Relaxed structures from a DFT study of these cases:
- (1-ethyl-1,4-cyclohexadiene)(ethylbenzene)ruthenium adsorbed on amorphous HfO2 with 6.7 OH per nm²
- the reaction O-H* + Ru(PhEt)(Et-chd) → O-Ru(PhEt)(Et-chd·H)* (Ru(PhEt)(Et-chd) = (1-ethyl-1,4-cyclohexadiene)(ethylbenzene)ruthenium) on amorphous HfO2 with 6.7 OH per nm²
- the reaction O-H* + Ru(PhEt)(Et-chd) → O-Ru(Et-chd)(PhEt·H)* (Ru(PhEt)(Et-chd) = (1-ethyl-1,4-cyclohexadiene)(ethylbenzene)ruthenium) on amorphous HfO2 with 6.7 OH per nm²
- the reaction Ru(PhEt)(Et-chd) → Ru(PhEt)* + Et-chd (Ru(PhEt)(Et-chd) = (1-ethyl-1,4-cyclohexadiene)(ethylbenzene)ruthenium) on amorphous HfO2 with 6.7 OH per nm²

They can include metastable forms and reference structures, such as a clean host or a free molecule. Learned potentials proposed many of the starting structures, and made any amorphous part.

A slab (C16H36Hf28O63Ru), relaxed in r2SCAN+rVV10 with the first 49 atoms held:
144
Lattice="11.0452 0 0 -0.3012 10.8186 0 0 0 35" pbc="T T F"
H 3.936 6.808 6
O 4.146 7.474 6.655
H 0.503 1.544 7.021
H 2.618 3.776 7.006
O 1.034 0.885 7.479
O 1.971 3.436 7.627
H 6.892 8.544 7.691
O 1.544 9.102 7.87
O 9.528 8.735 8.066
Hf 3.057 7.979 8.209
H 4.377 10.627 8.22
O 2.018 6.307 8.3
O 4.565 9.685 8.312
O 6.901 8.256 8.61
Hf -0.088 9.996 8.558
O 10.165 4.413 8.75
Hf 2.333 1.742 8.914
O 4.261 1.958 8.916
Hf 1.026 4.792 8.981
H 6.879 6.044 8.958
O 9.872 0.572 9.287
O 6.962 5.309 9.578
O 7.57 2.533 9.751
Hf 8.725 8.243 9.782
O 1.72 0.124 9.932
Hf 5.617 9.168 10.042
O 1.548 3.061 10.13
Hf 8.717 4.309 10.109
O 3.958 7.954 10.117
Hf 5.618 2.347 10.356
O 9.403 6.454 10.39
O 10.53 9.066 10.431
O 5.564 0.263 10.567
Hf 8.797 1.012 10.78
O 7.66 9.826 10.836
O 0.983 5.385 10.872
O 5.046 4.194 10.951
O 6.887 7.56 10.973
O 9.74 2.813 11.216
Hf 6.206 5.764 11.69
O 1.466 8.172 11.661
Hf 0.732 10.249 11.7
Hf -0.152 6.857 11.828
Hf 0.517 3.438 11.92
O 7.726 4.499 11.956
O 4.279 2.08 12.061
O 6.846 1.814 12.203
Hf 3.387 7.977 12.179
O 5.192 9.052 12.168
O 9.96 0.163 12.261
O 0.981 1.478 12.341
O 4.173 6.112 12.329
O 2.798 10.177 12.548
Hf 5.146 0.298 12.635
O 10.307 5.038 12.601
Hf 7.385 8.697 12.743
Hf 4.025 4.007 12.768
O 9.409 8.089 12.792
O 2.089 3.864 13.166
O 6.728 6.889 13.467
O 6.688 10.459 13.484
Hf 7.486 3.127 13.596
O 5.77 4.233 13.616
O 0.454 9.905 13.73
O 0.396 6.87 13.924
Hf 10.794 1.065 13.992
O 8.861 1.725 14.25
O -0.069 3.155 14.24
O 3.023 8.11 14.24
O 4.429 0.165 14.53
Hf 10.235 5.153 14.59
O 8.279 4.727 14.746
Hf 10.167 8.592 14.756
O 7.947 8.764 14.831
Hf 2.252 10.086 14.764
H 5.808 4.862 14.932
O 3.217 5.189 15.019
Hf 7.914 0.126 15.133
O 1.57 1.222 15.08
O 6.579 1.869 15.112
Hf 1.867 3.329 15.173
O 3.897 2.843 15.323
Hf 7.427 6.699 15.372
Hf 1.948 6.795 15.38
O 9.632 10.521 15.398
O 9.464 6.84 15.627
O 0.764 5.053 15.828
O 5.902 5.299 15.854
O 1.002 8.618 15.863
Hf 4.939 1.322 16.103
H 7.597 3.397 16.73
O 3.127 10.669 16.713
O 6.239 10.664 16.684
Hf 4.21 4.655 16.819
O 6.632 7.661 16.947
H 9.453 1.718 16.99
H 6.153 9.73 16.962
O 3.001 6.467 17.162
O 2.377 3.578 17.262
C 8.389 3.567 17.445
H 6.054 7.168 17.547
H 2.544 10.682 17.477
C 9.435 2.621 17.59
O 5.135 2.813 17.605
H 1.691 4.129 17.659
H 3.19 6.916 17.989
H 5.876 2.863 18.23
H 7.56 5.42 18.213
C 8.366 4.697 18.28
H 8.476 10.606 18.429
H 0.28 2.132 18.538
C 10.517 2.85 18.489
O 4.908 5.493 18.524
H 6.603 0.855 18.972
H 5.497 5.026 19.123
C 9.397 4.869 19.245
C 10.519 3.992 19.313
H 8.836 8.358 19.407
C 8.73 10.526 19.491
Ru 8.546 2.853 19.591
H 9.817 10.648 19.565
H 2.025 2.726 19.819
H 1.224 5.077 19.823
C 7.068 1.288 19.854
H 9.355 5.716 19.921
H 7.261 8.98 19.898
C 8.338 9.134 19.993
C 8.343 0.807 20.253
C 0.593 4.298 20.273
H 5.358 2.476 20.435
C 1.459 3.11 20.669
C 6.235 2.013 20.893
H 8.609 9 21.043
H 0.843 2.301 21.07
H 0.156 4.76 21.164
C 7.247 3.061 21.308
H 2.178 3.404 21.434
H 6.923 4.062 21.578
C 8.723 1.08 21.698
H 5.875 1.374 21.717
C 8.514 2.579 21.72
H 9.777 0.837 21.858
H 9.183 3.214 22.293
H 8.137 0.517 22.445

A slab (C16H36Hf28O63Ru), relaxed in r2SCAN+rVV10 with the first 49 atoms held:
144
Lattice="11.0452 0 0 -0.3012 10.8186 0 0 0 35" pbc="T T F"
H 3.936 6.808 6
O 4.146 7.474 6.655
H 0.503 1.544 7.021
H 2.618 3.776 7.006
O 1.034 0.885 7.479
O 1.971 3.436 7.627
H 6.892 8.544 7.691
O 1.544 9.102 7.87
O 9.528 8.735 8.066
Hf 3.057 7.979 8.209
H 4.377 10.627 8.22
O 2.018 6.307 8.3
O 4.565 9.685 8.312
O 6.901 8.256 8.61
Hf -0.088 9.996 8.558
O 10.165 4.413 8.75
Hf 2.333 1.742 8.914
O 4.261 1.958 8.916
Hf 1.026 4.792 8.981
H 6.879 6.044 8.958
O 9.872 0.572 9.287
O 6.962 5.309 9.578
O 7.57 2.533 9.751
Hf 8.725 8.243 9.782
O 1.72 0.124 9.932
Hf 5.617 9.168 10.042
O 1.548 3.061 10.13
Hf 8.717 4.309 10.109
O 3.958 7.954 10.117
Hf 5.618 2.347 10.356
O 9.403 6.454 10.39
O 10.53 9.066 10.431
O 5.564 0.263 10.567
Hf 8.797 1.012 10.78
O 7.66 9.826 10.836
O 0.983 5.385 10.872
O 5.046 4.194 10.951
O 6.887 7.56 10.973
O 9.74 2.813 11.216
Hf 6.206 5.764 11.69
O 1.466 8.172 11.661
Hf 0.732 10.249 11.7
Hf -0.152 6.857 11.828
Hf 0.517 3.438 11.92
O 7.726 4.499 11.956
O 4.279 2.08 12.061
O 6.846 1.814 12.203
Hf 3.387 7.977 12.179
O 5.192 9.052 12.168
O 9.956 0.163 12.265
O 0.98 1.478 12.339
O 4.177 6.113 12.332
O 2.795 10.177 12.546
Hf 5.153 0.3 12.632
O 10.298 5.039 12.599
Hf 7.389 8.697 12.741
Hf 4.029 4.001 12.775
O 9.411 8.094 12.787
O 2.089 3.875 13.157
O 6.743 6.886 13.47
O 6.696 10.462 13.475
Hf 7.486 3.133 13.603
O 5.778 4.251 13.615
O 0.453 9.907 13.729
O 0.394 6.869 13.92
Hf 10.791 1.066 13.992
O -0.069 3.156 14.225
O 3.017 8.109 14.241
O 8.863 1.733 14.254
O 4.433 0.144 14.524
Hf 10.226 5.152 14.585
Hf 10.163 8.6 14.749
O 8.278 4.711 14.794
O 7.949 8.769 14.828
Hf 2.251 10.084 14.759
H 5.792 4.888 14.921
O 3.202 5.194 15.018
Hf 7.914 0.132 15.125
O 1.569 1.224 15.073
O 6.572 1.865 15.092
Hf 1.859 3.329 15.158
O 3.901 2.85 15.262
Hf 7.421 6.704 15.378
Hf 1.935 6.797 15.377
O 9.631 10.525 15.399
O 9.465 6.85 15.614
O 0.752 5.044 15.825
O 5.873 5.333 15.842
O 0.995 8.621 15.862
Hf 4.925 1.337 16.072
O 6.213 10.643 16.648
O 3.111 10.699 16.711
Hf 4.198 4.662 16.807
O 6.594 7.722 16.91
H 6.117 9.691 16.868
H 7.917 2.913 16.997
O 2.402 3.53 17.235
O 2.982 6.463 17.159
H 2.492 10.782 17.441
H 6.041 7.223 17.528
O 5.158 2.823 17.574
H 8.895 5.552 17.619
H 1.727 4.03 17.71
H 10.137 1.936 17.761
C 8.495 3.38 17.79
H 7.205 5.102 17.939
H 3.147 6.891 18.002
C 8.24 4.831 18.144
H 8.328 10.218 18.133
H 5.928 2.894 18.163
C 9.747 2.854 18.197
H 0.008 4.639 18.312
O 4.845 5.478 18.544
H 6.52 0.381 18.85
C 10.672 3.803 18.93
H 8.917 7.981 19.019
H 5.419 5.002 19.15
H 9.769 10.325 19.132
C 8.693 10.133 19.159
H 0.479 3.261 19.349
C 8.491 4.764 19.632
C 7.012 0.791 19.724
H 7.357 8.494 19.654
C 8.426 8.714 19.664
Ru 8.35 2.616 19.82
C 8.326 0.357 20.011
C 9.745 4.243 20.048
H 5.354 2.095 20.271
H 7.909 5.378 20.315
C 6.368 1.79 20.501
H 1.028 5.638 20.588
H 8.794 8.585 20.684
H 10.683 6.676 20.908
C 9.008 0.931 21.121
C 0.2 5.817 21.28
H 10.017 0.613 21.356
C 10.342 4.585 21.383
C 7.043 2.314 21.631
H 10.927 3.738 21.76
C 8.346 1.877 21.942
H 9.542 4.771 22.108
H 6.577 3.081 22.237
H 0.628 6.079 22.249
H 8.871 2.322 22.778

A slab (C16H36Hf28O63Ru), relaxed in r2SCAN+rVV10 with the first 49 atoms held:
144
Lattice="11.0452 0 0 -0.3012 10.8186 0 0 0 35" pbc="T T F"
H 3.936 6.808 6
O 4.146 7.474 6.655
H 0.503 1.544 7.021
H 2.618 3.776 7.006
O 1.034 0.885 7.479
O 1.971 3.436 7.627
H 6.892 8.544 7.691
O 1.544 9.102 7.87
O 9.528 8.735 8.066
Hf 3.057 7.979 8.209
H 4.377 10.627 8.22
O 2.018 6.307 8.3
O 4.565 9.685 8.312
O 6.901 8.256 8.61
Hf -0.088 9.996 8.558
O 10.165 4.413 8.75
Hf 2.333 1.742 8.914
O 4.261 1.958 8.916
Hf 1.026 4.792 8.981
H 6.879 6.044 8.958
O 9.872 0.572 9.287
O 6.962 5.309 9.578
O 7.57 2.533 9.751
Hf 8.725 8.243 9.782
O 1.72 0.124 9.932
Hf 5.617 9.168 10.042
O 1.548 3.061 10.13
Hf 8.717 4.309 10.109
O 3.958 7.954 10.117
Hf 5.618 2.347 10.356
O 9.403 6.454 10.39
O 10.53 9.066 10.431
O 5.564 0.263 10.567
Hf 8.797 1.012 10.78
O 7.66 9.826 10.836
O 0.983 5.385 10.872
O 5.046 4.194 10.951
O 6.887 7.56 10.973
O 9.74 2.813 11.216
Hf 6.206 5.764 11.69
O 1.466 8.172 11.661
Hf 0.732 10.249 11.7
Hf -0.152 6.857 11.828
Hf 0.517 3.438 11.92
O 7.726 4.499 11.956
O 4.279 2.08 12.061
O 6.846 1.814 12.203
Hf 3.387 7.977 12.179
O 5.192 9.052 12.168
O 9.957 0.165 12.263
O 0.981 1.479 12.341
O 4.174 6.113 12.33
O 2.796 10.178 12.547
Hf 5.152 0.299 12.634
O 10.302 5.039 12.6
Hf 7.386 8.695 12.743
Hf 4.027 4.002 12.774
O 9.41 8.091 12.793
O 2.087 3.878 13.162
O 6.733 6.888 13.467
O 6.694 10.459 13.48
Hf 7.488 3.13 13.594
O 5.778 4.244 13.609
O 0.453 9.907 13.73
O 0.397 6.871 13.923
Hf 10.791 1.066 13.992
O -0.069 3.156 14.236
O 3.02 8.111 14.242
O 8.863 1.731 14.264
O 4.439 0.144 14.528
Hf 10.234 5.154 14.589
O 8.282 4.717 14.773
Hf 10.166 8.595 14.756
O 7.943 8.764 14.835
Hf 2.256 10.084 14.76
H 5.806 4.874 14.919
O 3.21 5.201 15.021
Hf 7.911 0.129 15.132
O 1.566 1.224 15.08
O 6.57 1.868 15.088
Hf 1.865 3.332 15.165
O 3.893 2.847 15.267
Hf 7.431 6.7 15.376
Hf 1.941 6.799 15.383
O 9.629 10.521 15.398
O 9.469 6.841 15.626
O 0.759 5.049 15.83
O 5.895 5.314 15.84
O 0.999 8.624 15.864
Hf 4.928 1.34 16.083
H 7.748 3.196 16.72
O 3.122 10.695 16.709
O 6.249 10.7 16.7
Hf 4.211 4.673 16.813
O 6.673 7.631 16.982
H 6.153 9.775 16.998
O 2.991 6.472 17.168
O 2.381 3.567 17.253
H 0.66 0.631 17.392
H 9.375 1.418 17.392
H 2.509 10.763 17.447
O 5.133 2.843 17.557
C 8.415 3.363 17.554
H 6.083 7.138 17.573
H 1.702 4.121 17.66
C 9.34 2.355 17.939
H 7.62 5.327 18.028
H 3.172 6.923 17.996
H 5.866 2.874 18.202
C 8.345 4.561 18.283
C 0.428 0.354 18.423
H 10.251 10.59 18.404
O 4.933 5.508 18.507
H 0.909 10.501 18.789
C 10.291 2.567 18.982
H 6.142 0.873 19.109
H 5.56 5.032 19.06
H 7.969 10.429 19.078
C 0.332 1.574 19.327
H 1.287 2.11 19.295
C 9.198 4.735 19.405
Ru 8.128 2.842 19.748
C 10.195 3.77 19.709
C 6.505 1.414 19.979
H 9.118 5.631 20.008
H 4.806 2.748 20.133
C 8.032 10.485 20.17
H 0.195 1.263 20.368
H 7.872 8.329 20.411
H 9.094 10.506 20.433
H 10.869 3.941 20.541
H 6.329 9.181 20.501
C 7.662 0.926 20.641
C 5.58 2.316 20.771
C 7.385 9.236 20.774
C 6.592 3.363 21.189
H 6.306 4.407 21.272
H 5.073 1.819 21.615
C 7.741 2.883 21.86
H 7.45 9.245 21.865
C 7.843 1.388 22.076
H 8.841 1.12 22.431
H 8.363 3.56 22.436
H 7.114 0.973 22.794

A slab (C16H36Hf28O63Ru), relaxed in r2SCAN+rVV10 with the first 49 atoms held:
144
Lattice="11.0452 0 0 -0.3012 10.8186 0 0 0 35" pbc="T T F"
H 3.936 6.808 6
O 4.146 7.474 6.655
H 0.503 1.544 7.021
H 2.618 3.776 7.006
O 1.034 0.885 7.479
O 1.971 3.436 7.627
H 6.892 8.544 7.691
O 1.544 9.102 7.87
O 9.528 8.735 8.066
Hf 3.057 7.979 8.209
H 4.377 10.627 8.22
O 2.018 6.307 8.3
O 4.565 9.685 8.312
O 6.901 8.256 8.61
Hf -0.088 9.996 8.558
O 10.165 4.413 8.75
Hf 2.333 1.742 8.914
O 4.261 1.958 8.916
Hf 1.026 4.792 8.981
H 6.879 6.044 8.958
O 9.872 0.572 9.287
O 6.962 5.309 9.578
O 7.57 2.533 9.751
Hf 8.725 8.243 9.782
O 1.72 0.124 9.932
Hf 5.617 9.168 10.042
O 1.548 3.061 10.13
Hf 8.717 4.309 10.109
O 3.958 7.954 10.117
Hf 5.618 2.347 10.356
O 9.403 6.454 10.39
O 10.53 9.066 10.431
O 5.564 0.263 10.567
Hf 8.797 1.012 10.78
O 7.66 9.826 10.836
O 0.983 5.385 10.872
O 5.046 4.194 10.951
O 6.887 7.56 10.973
O 9.74 2.813 11.216
Hf 6.206 5.764 11.69
O 1.466 8.172 11.661
Hf 0.732 10.249 11.7
Hf -0.152 6.857 11.828
Hf 0.517 3.438 11.92
O 7.726 4.499 11.956
O 4.279 2.08 12.061
O 6.846 1.814 12.203
Hf 3.387 7.977 12.179
O 5.192 9.052 12.168
O 9.96 0.164 12.258
O 0.983 1.477 12.338
O 4.176 6.114 12.329
O 2.796 10.175 12.547
Hf 5.158 0.301 12.636
O 10.293 5.04 12.592
Hf 4.031 4.004 12.768
O 9.403 8.093 12.791
Hf 7.38 8.697 12.751
O 2.093 3.881 13.153
O 6.735 6.882 13.471
O 6.691 10.46 13.502
Hf 7.482 3.124 13.606
O 5.777 4.245 13.611
O 0.449 9.902 13.726
O 0.388 6.871 13.917
Hf 10.785 1.059 13.984
O -0.071 3.155 14.207
O 3.014 8.11 14.242
O 8.856 1.723 14.261
O 4.42 0.155 14.527
Hf 10.223 5.152 14.578
O 8.283 4.684 14.816
Hf 10.153 8.593 14.75
O 7.936 8.758 14.843
Hf 2.243 10.081 14.757
H 5.8 4.856 14.934
O 3.206 5.206 15.016
O 1.566 1.228 15.069
O 6.554 1.866 15.09
Hf 1.867 3.328 15.145
Hf 7.915 0.128 15.162
O 3.9 2.86 15.284
Hf 7.417 6.688 15.383
Hf 1.925 6.8 15.374
O 9.629 10.51 15.379
O 9.457 6.834 15.614
O 0.75 5.041 15.807
O 5.883 5.299 15.853
O 0.988 8.618 15.86
Hf 4.917 1.325 16.079
H 10.331 2.661 16.471
O 3.102 10.679 16.708
O 6.201 10.677 16.688
Hf 4.18 4.681 16.806
H 7.9 2.545 16.988
O 6.642 7.636 16.966
H 6.107 9.749 16.975
O 2.36 3.564 17.233
O 2.941 6.458 17.17
C 10.006 2.257 17.42
H 2.5 10.707 17.456
O 5.066 2.817 17.599
H 1.658 4.083 17.647
H 6.066 7.132 17.561
C 8.628 2.151 17.692
H 9.88 6.298 17.957
H 3.132 6.902 18
H 0.962 1.901 18.178
C 10.948 1.802 18.386
H 5.566 2.881 18.415
O 4.876 5.54 18.5
H 7.721 5.245 18.589
C 8.214 1.658 18.95
H 0.778 5.125 18.976
C 9.78 6.074 19.019
H 5.561 5.207 19.082
H 7.158 1.609 19.19
Ru 9.632 3.325 19.345
C 8.57 5.2 19.27
C 10.852 5.102 19.461
C 10.537 1.237 19.618
H 9.77 7.036 19.562
C 9.156 1.199 19.913
H 6.476 3.797 20.244
H 0.511 10.544 20.299
H 1.438 1.355 20.43
C 0.539 0.75 20.582
C 8.417 4.633 20.563
C 10.714 4.528 20.752
H 8.804 0.799 20.855
C 7.082 4.178 21.078
H 6.166 6.151 21.119
H 0.524 4.075 21.245
C 9.513 4.966 21.562
H 7.213 3.334 21.763
C 6.331 5.306 21.791
H 9.534 6.02 21.892
C 0.137 0.783 22.05
H 5.359 4.969 22.158
H 10.388 0.068 22.27
H 10.831 1.778 22.33
H 9.401 4.344 22.454
H 6.907 5.669 22.644
H 0.988 0.527 22.683

A slab (C16H36Hf28O63Ru), relaxed in r2SCAN+rVV10 with the first 49 atoms held:
144
Lattice="11.0452 0 0 -0.3012 10.8186 0 0 0 35" pbc="T T F"
H 3.936 6.808 6
O 4.146 7.474 6.655
H 0.503 1.544 7.021
H 2.618 3.776 7.006
O 1.034 0.885 7.479
O 1.971 3.436 7.627
H 6.892 8.544 7.691
O 1.544 9.102 7.87
O 9.528 8.735 8.066
Hf 3.057 7.979 8.209
H 4.377 10.627 8.22
O 2.018 6.307 8.3
O 4.565 9.685 8.312
O 6.901 8.256 8.61
Hf -0.088 9.996 8.558
O 10.165 4.413 8.75
Hf 2.333 1.742 8.914
O 4.261 1.958 8.916
Hf 1.026 4.792 8.981
H 6.879 6.044 8.958
O 9.872 0.572 9.287
O 6.962 5.309 9.578
O 7.57 2.533 9.751
Hf 8.725 8.243 9.782
O 1.72 0.124 9.932
Hf 5.617 9.168 10.042
O 1.548 3.061 10.13
Hf 8.717 4.309 10.109
O 3.958 7.954 10.117
Hf 5.618 2.347 10.356
O 9.403 6.454 10.39
O 10.53 9.066 10.431
O 5.564 0.263 10.567
Hf 8.797 1.012 10.78
O 7.66 9.826 10.836
O 0.983 5.385 10.872
O 5.046 4.194 10.951
O 6.887 7.56 10.973
O 9.74 2.813 11.216
Hf 6.206 5.764 11.69
O 1.466 8.172 11.661
Hf 0.732 10.249 11.7
Hf -0.152 6.857 11.828
Hf 0.517 3.438 11.92
O 7.726 4.499 11.956
O 4.279 2.08 12.061
O 6.846 1.814 12.203
Hf 3.387 7.977 12.179
O 5.192 9.052 12.168
O 9.955 0.168 12.264
O 0.981 1.478 12.344
O 4.173 6.113 12.327
O 2.795 10.176 12.546
Hf 5.158 0.303 12.637
O 10.3 5.038 12.599
Hf 7.379 8.693 12.748
Hf 4.025 4.007 12.764
O 9.403 8.09 12.789
O 2.089 3.87 13.16
O 6.732 6.882 13.469
O 6.692 10.456 13.494
Hf 7.479 3.125 13.608
O 5.771 4.238 13.608
O 0.45 9.904 13.726
O 0.391 6.875 13.916
Hf 10.787 1.064 13.992
O -0.071 3.154 14.229
O 3.022 8.11 14.239
O 8.856 1.726 14.278
O 4.421 0.15 14.528
Hf 10.227 5.149 14.585
Hf 10.159 8.582 14.743
O 8.279 4.701 14.791
O 7.939 8.755 14.841
Hf 2.248 10.077 14.756
H 5.787 4.876 14.914
O 3.216 5.196 15.012
Hf 7.913 0.124 15.15
O 1.56 1.221 15.087
O 6.541 1.849 15.071
Hf 1.866 3.331 15.159
O 3.891 2.848 15.31
Hf 7.426 6.688 15.384
Hf 1.941 6.797 15.375
O 9.628 10.507 15.383
O 9.466 6.833 15.621
O 0.77 5.059 15.801
O 5.876 5.315 15.834
O 0.994 8.618 15.858
Hf 4.921 1.317 16.089
O 3.121 10.655 16.709
O 6.245 10.704 16.72
H 7.953 2.622 16.804
Hf 4.201 4.667 16.81
H 10.329 3.32 16.914
O 6.684 7.617 16.993
H 6.147 9.781 17.021
H 0.224 0.031 17.193
O 2.353 3.601 17.249
O 2.98 6.462 17.165
H 2.548 10.643 17.482
O 5.046 2.797 17.615
H 1.67 4.166 17.629
H 7.644 4.164 17.578
H 6.11 7.104 17.584
C 8.208 3.218 17.679
C 9.703 3.389 17.798
H 3.175 6.924 17.984
C 0.121 0.215 18.254
H 1.746 1.658 18.338
H 5.705 2.834 18.317
O 4.935 5.518 18.495
H 9.108 9.788 18.476
C 0.997 1.122 18.911
H 7.252 1.631 19.004
C 7.961 2.458 18.966
C 10.174 3.998 18.99
H 0.119 4.442 19.048
C 9.814 10.445 18.972
H 5.609 5.128 19.056
Ru 10.011 1.884 19.293
H 8.466 5.233 19.676
C 9.12 4.401 19.999
C 8.426 3.058 20.17
H 3.682 1.061 20.328
C 0.921 1.349 20.319
H 2.189 3.055 20.347
C 9.648 10.767 20.348
H 9.586 4.699 20.942
H 8.809 10.357 20.896
C 10.913 0.746 21.029
C 1.957 2.201 20.99
H 5.841 3.486 21.047
C 3.239 1.412 21.264
H 7.509 1.662 21.502
C 7.821 2.712 21.5
H 3.978 2.031 21.774
C 6.619 3.61 21.807
H 6.909 4.663 21.817
H 3.035 0.538 21.886
H 1.553 2.599 21.925
H 10.801 0.935 22.091
H 8.569 2.825 22.292
H 6.177 3.376 22.778

A slab (C16H36Hf28O63Ru), relaxed in r2SCAN+rVV10 with the first 49 atoms held:
144
Lattice="11.0452 0 0 -0.3012 10.8186 0 0 0 35" pbc="T T F"
H 3.936 6.808 6
O 4.146 7.474 6.655
H 0.503 1.544 7.021
H 2.618 3.776 7.006
O 1.034 0.885 7.479
O 1.971 3.436 7.627
H 6.892 8.544 7.691
O 1.544 9.102 7.87
O 9.528 8.735 8.066
Hf 3.057 7.979 8.209
H 4.377 10.627 8.22
O 2.018 6.307 8.3
O 4.565 9.685 8.312
O 6.901 8.256 8.61
Hf -0.088 9.996 8.558
O 10.165 4.413 8.75
Hf 2.333 1.742 8.914
O 4.261 1.958 8.916
Hf 1.026 4.792 8.981
H 6.879 6.044 8.958
O 9.872 0.572 9.287
O 6.962 5.309 9.578
O 7.57 2.533 9.751
Hf 8.725 8.243 9.782
O 1.72 0.124 9.932
Hf 5.617 9.168 10.042
O 1.548 3.061 10.13
Hf 8.717 4.309 10.109
O 3.958 7.954 10.117
Hf 5.618 2.347 10.356
O 9.403 6.454 10.39
O 10.53 9.066 10.431
O 5.564 0.263 10.567
Hf 8.797 1.012 10.78
O 7.66 9.826 10.836
O 0.983 5.385 10.872
O 5.046 4.194 10.951
O 6.887 7.56 10.973
O 9.74 2.813 11.216
Hf 6.206 5.764 11.69
O 1.466 8.172 11.661
Hf 0.732 10.249 11.7
Hf -0.152 6.857 11.828
Hf 0.517 3.438 11.92
O 7.726 4.499 11.956
O 4.279 2.08 12.061
O 6.846 1.814 12.203
Hf 3.387 7.977 12.179
O 5.192 9.052 12.168
O 9.96 0.162 12.261
O 0.982 1.478 12.341
O 4.173 6.112 12.329
O 2.798 10.177 12.547
Hf 5.145 0.298 12.634
O 10.306 5.038 12.601
Hf 7.385 8.697 12.743
Hf 4.025 4.006 12.769
O 9.41 8.09 12.792
O 2.089 3.867 13.167
O 6.727 6.889 13.467
O 6.687 10.459 13.484
Hf 7.486 3.128 13.596
O 5.771 4.234 13.615
O 0.454 9.905 13.731
O 0.396 6.87 13.924
Hf 10.793 1.065 13.992
O 8.861 1.725 14.249
O -0.07 3.155 14.238
O 3.022 8.11 14.241
O 4.428 0.166 14.529
Hf 10.234 5.154 14.589
O 8.279 4.726 14.748
Hf 10.166 8.593 14.756
O 7.947 8.765 14.831
Hf 2.252 10.085 14.764
H 5.807 4.861 14.932
O 3.216 5.193 15.021
Hf 7.913 0.127 15.133
O 1.569 1.223 15.08
O 6.58 1.871 15.114
Hf 1.866 3.328 15.172
O 3.897 2.846 15.316
Hf 7.426 6.699 15.371
Hf 1.946 6.795 15.381
O 9.631 10.522 15.398
O 9.463 6.841 15.625
O 0.763 5.052 15.827
O 5.901 5.298 15.853
O 1.001 8.619 15.863
Hf 4.937 1.325 16.101
O 3.128 10.669 16.712
O 6.239 10.669 16.686
H 7.582 3.447 16.754
Hf 4.208 4.659 16.82
O 6.631 7.659 16.945
H 9.396 1.721 16.992
H 6.151 9.735 16.965
O 2.994 6.466 17.166
O 2.378 3.577 17.26
C 8.382 3.593 17.465
H 6.053 7.165 17.546
H 2.547 10.678 17.477
C 9.405 2.62 17.598
O 5.127 2.815 17.604
H 1.691 4.126 17.659
H 3.185 6.917 17.992
H 5.863 2.863 18.234
C 8.396 4.718 18.306
H 7.608 5.462 18.251
H 0.246 2.079 18.521
C 10.502 2.818 18.484
O 4.912 5.499 18.521
H 8.45 10.612 18.46
H 6.578 0.883 18.984
H 5.512 5.04 19.114
C 10.539 3.952 19.317
C 9.437 4.856 19.266
H 8.744 8.357 19.454
C 8.685 10.528 19.526
Ru 8.54 2.863 19.604
H 9.772 10.626 19.62
H 2.035 2.644 19.774
H 1.266 5.003 19.825
C 7.042 1.318 19.866
H 7.174 9.016 19.907
H 9.42 5.696 19.951
C 8.251 9.147 20.025
C 8.308 0.824 20.276
C 0.628 4.226 20.269
H 5.343 2.532 20.427
C 1.48 3.02 20.636
C 6.211 2.059 20.894
H 0.858 2.212 21.027
H 8.496 9.014 21.081
H 0.208 4.678 21.172
C 7.233 3.097 21.31
H 2.209 3.29 21.4
H 6.921 4.103 21.572
C 8.682 1.1 21.722
H 5.836 1.43 21.719
C 8.491 2.601 21.736
H 9.731 0.844 21.891
H 9.164 3.231 22.31
H 8.083 0.549 22.467
